Relaxed surfaces of SrY2PO2N3 (Fmm2)

Miller indices refer to the conventional cell with roughly a = 10.6 Å, b = 9.2 Å, c = 9.2 Å. A slab's termination, or an adsorbate's site, needn't be the most stable one. Unless it was free, the lattice is the bulk crystal's, which may come from another functional.

A (101) slab (18 N, 12 O, 6 P, 6 Sr and 12 Y atoms), relaxed in r2SCAN with the first 23 atoms held:
54
Lattice="6.9721 0 0 0 9.3416 0 0 0 25.7737" pbc="T T F"
N 0.54 0 10.979
P 5.897 0 11.118
O 2.423 2.432 11.158
P 5.95 4.671 11.165
O 2.423 6.91 11.158
O 4.304 4.671 11.415
Y 1.927 4.671 11.721
N 6.685 3.417 11.892
N 6.685 5.925 11.892
O 5.857 0 12.783
Y 0.901 1.718 12.887
Sr 4.362 2.335 12.916
Sr 4.362 7.006 12.916
Y 0.901 7.624 12.887
N 2.839 0 13.003
N 2.039 3.417 13.939
N 2.039 5.925 13.939
Y 6.761 4.671 14.15
N 4.468 4.671 14.437
P 2.906 0 14.622
O 6.351 2.239 14.616
P 2.853 4.671 14.575
O 6.351 7.103 14.616
O 0.399 0.334 7.789
O 5.308 7.182 7.933
P 1.904 0.148 8.059
N 2.802 1.417 8.23
Y 4.995 9.129 8.306
N 2.527 8.111 8.419
Sr 0.39 6.699 9.302
O 2.349 4.656 9.373
Y 3.926 6.314 9.438
Sr 0.465 2.547 9.494
N 5.832 4.572 9.532
Y 3.856 3.035 9.588
N 5.121 1.252 10.361
N 5.032 8.103 10.5
Y 2.834 9.269 10.832
O 1.259 0.021 14.822
Y 5.852 9.298 15.164
N 3.685 8.092 15.295
N 3.615 1.265 15.37
O 2.802 4.555 16.205
Y 4.975 3.043 16.254
Sr 1.284 2.551 16.434
N 6.52 4.611 16.436
Y 4.952 6.31 16.385
Sr 1.387 6.647 16.657
N 6.233 8.082 17.302
N 5.921 1.294 17.449
Y 3.692 9.054 17.592
P 6.932 0.092 17.759
O 3.496 7.043 17.866
N 1.493 0.289 17.966

A (110) slab (18 N, 12 O, 6 P, 6 Sr and 12 Y atoms), relaxed in r2SCAN:
54
Lattice="7.0145 0 0 0 9.2136 0 0 0 25.9016" pbc="T T F"
N 4.203 0.473 7.643
P 5.652 0.105 8.006
O 2.062 7.159 8.042
O 6.086 7.867 8.338
Y 2.049 9.153 8.261
N 6.842 1.075 8.371
Sr 4.184 6.49 9.23
Sr 4.359 2.556 9.38
N 6.119 4.591 9.362
Y 0.684 6.182 9.461
Y 0.676 3.008 9.607
N 2.656 4.439 9.56
N 2.016 1.248 10.369
O 1.849 8.044 10.616
N 4.374 9.133 10.815
Y 6.66 9.19 10.843
P 2.804 0.062 11.164
O 6.19 2.278 11.238
P 2.675 4.604 11.183
O 6.319 6.944 11.213
N 1.103 4.55 11.541
Y 5.843 4.658 11.643
N 3.555 5.813 11.837
O 3.531 3.352 11.913
N 2.785 0.062 12.799
Y 4.699 1.62 12.951
Sr 1.191 2.308 12.951
Sr 1.191 6.856 12.951
Y 4.699 7.498 12.951
N 6.612 0.062 13.102
O 5.866 3.352 13.988
N 5.842 5.813 14.065
Y 3.554 4.658 14.259
N 1.279 4.55 14.36
P 6.593 0.062 14.737
O 3.207 2.278 14.663
P 6.722 4.604 14.719
O 3.078 6.944 14.688
N 5.023 9.133 15.087
Y 2.737 9.19 15.059
O 0.533 8.044 15.286
N 0.367 1.248 15.532
Y 1.706 3.008 16.295
N 6.741 4.439 16.342
Y 1.699 6.182 16.44
Sr 5.038 2.556 16.522
N 3.278 4.591 16.54
Sr 5.213 6.49 16.671
N 2.555 1.075 17.531
O 3.311 7.867 17.563
Y 0.333 9.153 17.641
P 3.745 0.105 17.895
O 0.321 7.159 17.86
N 5.194 0.473 18.259

A (101) slab (18 N, 12 O, 6 P, 6 Sr and 12 Y atoms), relaxed in r2SCAN with the first 18 atoms held:
54
Lattice="6.9721 0 0 0 9.3416 0 0 0 24.8825" pbc="T T F"
O 2.813 4.671 11.158
Sr 1.318 2.335 11.291
Y 4.829 2.953 11.262
Y 4.829 6.389 11.262
Sr 1.318 7.006 11.291
N 6.767 4.671 11.378
N 5.967 1.254 12.314
N 5.967 8.087 12.314
Y 3.717 0 12.525
N 1.424 0 12.812
P 6.781 0 12.951
O 3.307 2.432 12.991
P 6.835 4.671 12.998
O 3.307 6.91 12.991
O 5.188 4.671 13.248
Y 2.811 4.671 13.554
N 0.597 3.417 13.725
N 0.597 5.925 13.725
O 6.342 0 7.826
N 2.678 0 7.878
Sr 4.264 2.328 7.873
Sr 4.264 7.014 7.873
Y 0.834 1.657 7.959
Y 0.834 7.685 7.959
N 1.967 3.377 8.903
N 1.967 5.965 8.903
Y 6.836 4.671 9.118
N 4.409 4.671 9.219
O 6.308 2.323 9.435
P 2.799 4.671 9.449
O 6.308 7.019 9.435
P 2.9 0 9.511
O 1.295 0 9.914
Y 5.84 0 10.094
N 3.692 1.256 10.167
N 3.692 8.085 10.167
O 6.703 0 14.594
N 3.669 0 14.797
Y 1.794 1.721 14.774
Y 1.794 7.621 14.774
Sr 5.328 2.285 14.897
Sr 5.328 7.057 14.897
N 3.026 3.397 15.707
N 3.026 5.944 15.707
Y 0.638 4.671 16.061
P 3.868 4.671 16.131
O 0.372 2.203 16.323
N 5.401 4.671 16.318
O 0.372 7.138 16.323
P 3.691 0 16.403
O 2.165 0 16.739
Y 6.845 0 16.989
N 4.751 0.891 17.233
N 4.751 8.451 17.233

A (001) slab (18 N, 12 O, 6 P, 6 Sr and 12 Y atoms), relaxed in r2SCAN with the first 18 atoms held:
54
Lattice="7.0145 0 0 -0.7942 6.9694 0 0 0 28.5998" pbc="T T F"
Sr 3.507 0 12.345
O 1.619 1.814 12.307
Sr -0.397 3.485 12.345
O 4.601 5.155 12.307
Y 3.11 3.485 13.057
N 5.872 1.02 13.416
N 0.348 5.95 13.416
Y 1.144 1.282 14.611
N 3.431 1.517 14.648
P 5.036 1.766 14.588
N 5.101 3.389 14.648
N 1.119 3.581 14.648
P 1.185 5.203 14.588
N 2.79 5.452 14.648
Y 5.077 5.688 14.611
O 5.834 1.053 15.864
O 0.386 5.916 15.864
Y 3.11 3.485 16.293
Sr 3.507 0 7.84
O 1.311 1.469 7.764
Sr -0.397 3.485 7.84
O 4.909 5.5 7.764
Y 0 0 8.61
N 4.388 2.345 8.722
N 1.833 4.625 8.722
Y 1.991 2.231 9.849
Y 4.229 4.738 9.849
P 5.112 1.698 10.002
P 1.108 5.271 10.002
N 5.027 0.078 10.138
N 6.712 1.966 10.138
N -0.492 5.004 10.138
N 1.193 6.892 10.138
O 4.257 2.461 11.216
O 1.963 4.509 11.216
Y 0 0 11.672
Sr 3.507 0 16.942
Sr -0.397 3.485 16.942
O 1.516 1.699 16.989
O 4.704 5.271 16.989
Y 0 0 17.588
N 4.31 2.414 18.039
N 1.911 4.555 18.039
Y 2.026 2.27 19.19
Y 4.194 4.699 19.19
P 5.087 1.72 19.319
P 1.133 5.249 19.319
N 5.087 0.05 19.374
N 6.747 1.91 19.374
N -0.527 5.06 19.374
N 1.134 6.92 19.374
O 4.282 2.439 20.477
O 1.939 4.53 20.477
Y 0 0 20.604

A (111) slab (12 N, 8 O, 4 P, 4 Sr and 8 Y atoms), relaxed in r2SCAN with the first 15 atoms held:
36
Lattice="6.5604 0 0 -3.2349 6.1762 0 0 0 26.3757" pbc="T T F"
Y 1.074 0.324 11.437
N -0.946 4.548 11.668
P -0.124 3.156 11.779
Sr 3.199 3.163 11.835
N 5.586 1.791 12.014
Y 1.115 6.035 12.179
O 0.772 3.58 13.117
N 2.288 0.967 13.294
O 3.103 5.359 13.258
Y -1.331 4.754 14.223
N 4.046 2.793 14.434
Sr -0.127 1.421 14.614
P 3.111 1.474 14.596
O 4.007 0.085 14.798
Y 2.036 4.24 15.043
O -0.151 2.587 7.983
N 1.849 5.46 8.11
Y 1.749 2.122 8.662
N 0.916 0.038 9.003
O 3.625 3.588 8.983
Sr -0.332 4.743 8.96
P 3.061 5.096 9.077
Y 5.219 1.382 9.275
O 3.241 0.963 10.371
N 0.905 2.744 10.627
N 2.482 5.339 10.591
N 2.343 1.847 16.038
O -0.098 3.677 16.091
N -2.579 5.34 16.069
Y 4.336 3.044 16.852
N 5.535 1.076 17.247
P 3.178 5.843 17.428
Sr -0.008 5.863 17.375
Y 0.964 2.444 17.708
N 2.306 4.467 17.767
O 1.008 0.179 18.425
